Relaxed structures: LiCdInSe3

Biaxial strain was applied to LiCdInSe3 in the (001) plane. Positive strain is tensile. Indices refer to the conventional cell of the ordered crystal (Cm). The atoms and the rest of the lattice relaxed, so that the only stress is the imposed one.

LiCdInSe3 (Cm), relaxed in LDA (VASP):
{"group": "Cm", "cell": {"a": 13.809, "b": 4.175, "c": 5.876, "beta": 115.01}, "sites": [["Cd", "2a", 0.162, 0.5, 0.6805], ["In", "2a", 0.3368, 0, 0.3654], ["Li", "2a", 0.0005, 0, 0.0009], ["Se", "2a", 0.1604, 0, 0.4119], ["Se", "2a", 0.3398, 0.5, 0.0995], ["Se", "2a", 0.4983, 0, 0.7847]]}

LiCdInSe3 (Cm), -1.2% biaxial strain in the (001) plane, relaxed in r2SCAN (our DFT code):
{"group": "Cm", "cell": {"a": 13.925, "b": 4.184, "c": 6.098, "beta": 115.15}, "sites": [["Cd", "2a", 0.163, 0.5, 0.6816], ["In", "2a", 0.337, 0, 0.3658], ["Li", "2a", 0.0007, 0, 0.0023], ["Se", "2a", 0.1615, 0, 0.4135], ["Se", "2a", 0.3388, 0.5, 0.1036], ["Se", "2a", 0.4969, 0, 0.7761]]}

LiCdInSe3 (Cm), -1.2% biaxial strain in the (001) plane, relaxed in PBEsol (our DFT code):
{"group": "Cm", "cell": {"a": 13.808, "b": 4.163, "c": 6.043, "beta": 115.08}, "sites": [["Cd", "2a", 0.1633, 0.5, 0.6825], ["In", "2a", 0.3366, 0, 0.3655], ["Li", "2a", 0.001, 0, 0.0011], ["Se", "2a", 0.16, 0, 0.4136], ["Se", "2a", 0.3394, 0.5, 0.1016], ["Se", "2a", 0.4974, 0, 0.7787]]}

LiCdInSe3 (Cm), -1.2% biaxial strain in the (001) plane, relaxed in LDA (VASP):
{"group": "Cm", "cell": {"a": 13.641, "b": 4.125, "c": 5.96, "beta": 114.98}, "sites": [["Cd", "2a", 0.3367, 0, 0.3171], ["In", "2a", 0.1633, 0.5, 0.6349], ["Li", "2a", 0.4988, 0.5, 0.999], ["Se", "2a", 0.0028, 0.5, 0.2175], ["Se", "2a", 0.1594, 0, 0.8997], ["Se", "2a", 0.3413, 0.5, 0.5888]]}

LiCdInSe3 (Cm), +1.2% biaxial strain in the (001) plane, relaxed in r2SCAN (our DFT code):
{"group": "Cm", "cell": {"a": 14.155, "b": 4.286, "c": 5.937, "beta": 114.22}, "sites": [["Cd", "2a", 0.3393, 0, 0.3564], ["In", "2a", 0.1634, 0.5, 0.6929], ["Li", "2a", 0.5, 0.5, 0.0021], ["Se", "2a", 0.0015, 0.5, 0.7819], ["Se", "2a", 0.1625, 0, 0.4274], ["Se", "2a", 0.3355, 0.5, 0.0867]]}

LiCdInSe3 (Cm), +1.2% biaxial strain in the (001) plane, relaxed in PBEsol (our DFT code):
{"group": "Cm", "cell": {"a": 14.041, "b": 4.264, "c": 5.877, "beta": 114.19}, "sites": [["Cd", "2a", 0.3391, 0, 0.3563], ["In", "2a", 0.1634, 0.5, 0.693], ["Li", "2a", 0.0001, 0, 0.0011], ["Se", "2a", 0.0007, 0.5, 0.7838], ["Se", "2a", 0.1621, 0, 0.4241], ["Se", "2a", 0.3368, 0.5, 0.089]]}

LiCdInSe3 (Cm), +1.2% biaxial strain in the (001) plane, relaxed in LDA (VASP):
{"group": "Cm", "cell": {"a": 13.879, "b": 4.225, "c": 5.79, "beta": 114.14}, "sites": [["Cd", "2a", 0.3393, 0, 0.3568], ["In", "2a", 0.1632, 0.5, 0.6922], ["Li", "2a", 0.0001, 0, 0.0011], ["Se", "2a", 0.0008, 0.5, 0.7882], ["Se", "2a", 0.1609, 0, 0.4204], ["Se", "2a", 0.338, 0.5, 0.0887]]}

LiCdInSe3 (Cm), +2.4% biaxial strain in the (001) plane, relaxed in r2SCAN (our DFT code):
{"group": "Cm", "cell": {"a": 14.204, "b": 4.337, "c": 5.852, "beta": 113.09}, "sites": [["Cd", "2a", 0.3403, 0, 0.3567], ["In", "2a", 0.1636, 0.5, 0.6935], ["Li", "2a", 0.0001, 0, 0.0024], ["Se", "2a", 0.0009, 0.5, 0.7818], ["Se", "2a", 0.1633, 0, 0.428], ["Se", "2a", 0.3341, 0.5, 0.0851]]}

LiCdInSe3 (Cm), +2.4% biaxial strain in the (001) plane, relaxed in PBEsol (our DFT code):
{"group": "Cm", "cell": {"a": 14.091, "b": 4.315, "c": 5.787, "beta": 113.04}, "sites": [["Cd", "2a", 0.3401, 0, 0.3566], ["In", "2a", 0.1635, 0.5, 0.6935], ["Li", "2a", 0.0003, 0, 0.0017], ["Se", "2a", 0, 0.5, 0.784], ["Se", "2a", 0.1629, 0, 0.4247], ["Se", "2a", 0.3353, 0.5, 0.087]]}

LiCdInSe3 (Cm), +2.4% biaxial strain in the (001) plane, relaxed in LDA (VASP):
{"group": "Cm", "cell": {"a": 13.926, "b": 4.275, "c": 5.698, "beta": 112.97}, "sites": [["Cd", "2a", 0.3404, 0, 0.357], ["In", "2a", 0.1632, 0.5, 0.6925], ["Li", "2a", 0.0004, 0, 0.002], ["Se", "2a", 0.1618, 0, 0.4208], ["Se", "2a", 0.3365, 0.5, 0.0865], ["Se", "2a", 0.5, 0, 0.7886]]}

LiCdInSe3 (Cm), +2.4% biaxial strain in the (001) plane, other dimensions held, relaxed in r2SCAN (our DFT code):
{"group": "Cm", "cell": {"a": 14.252, "b": 4.337, "c": 6.046, "beta": 114.15}, "sites": [["Cd", "2a", 0.339, 0, 0.3547], ["In", "2a", 0.1641, 0.5, 0.6943], ["Li", "2a", 0.5, 0.5, 0.0007], ["Se", "2a", 0.0011, 0.5, 0.7757], ["Se", "2a", 0.1641, 0, 0.4339], ["Se", "2a", 0.334, 0.5, 0.0882]]}

LiCdInSe3 (Cm), +2.4% biaxial strain in the (001) plane, other dimensions held, relaxed in PBEsol (our DFT code):
{"group": "Cm", "cell": {"a": 14.139, "b": 4.315, "c": 5.987, "beta": 114.14}, "sites": [["Cd", "2a", 0.3387, 0, 0.3545], ["In", "2a", 0.1642, 0.5, 0.6944], ["Li", "2a", 0.0002, 0, 0.0001], ["Se", "2a", 0.0002, 0.5, 0.7772], ["Se", "2a", 0.1636, 0, 0.4307], ["Se", "2a", 0.3353, 0.5, 0.0905]]}

LiCdInSe3 (Cm), +2.4% biaxial strain in the (001) plane, other dimensions held, relaxed in LDA (VASP):
{"group": "Cm", "cell": {"a": 13.976, "b": 4.275, "c": 5.903, "beta": 114.11}, "sites": [["Cd", "2a", 0.3388, 0, 0.3548], ["In", "2a", 0.1639, 0.5, 0.6935], ["Li", "2a", 0.0003, 0, 0.0005], ["Se", "2a", 0.0001, 0.5, 0.7813], ["Se", "2a", 0.1625, 0, 0.427], ["Se", "2a", 0.3365, 0.5, 0.0903]]}
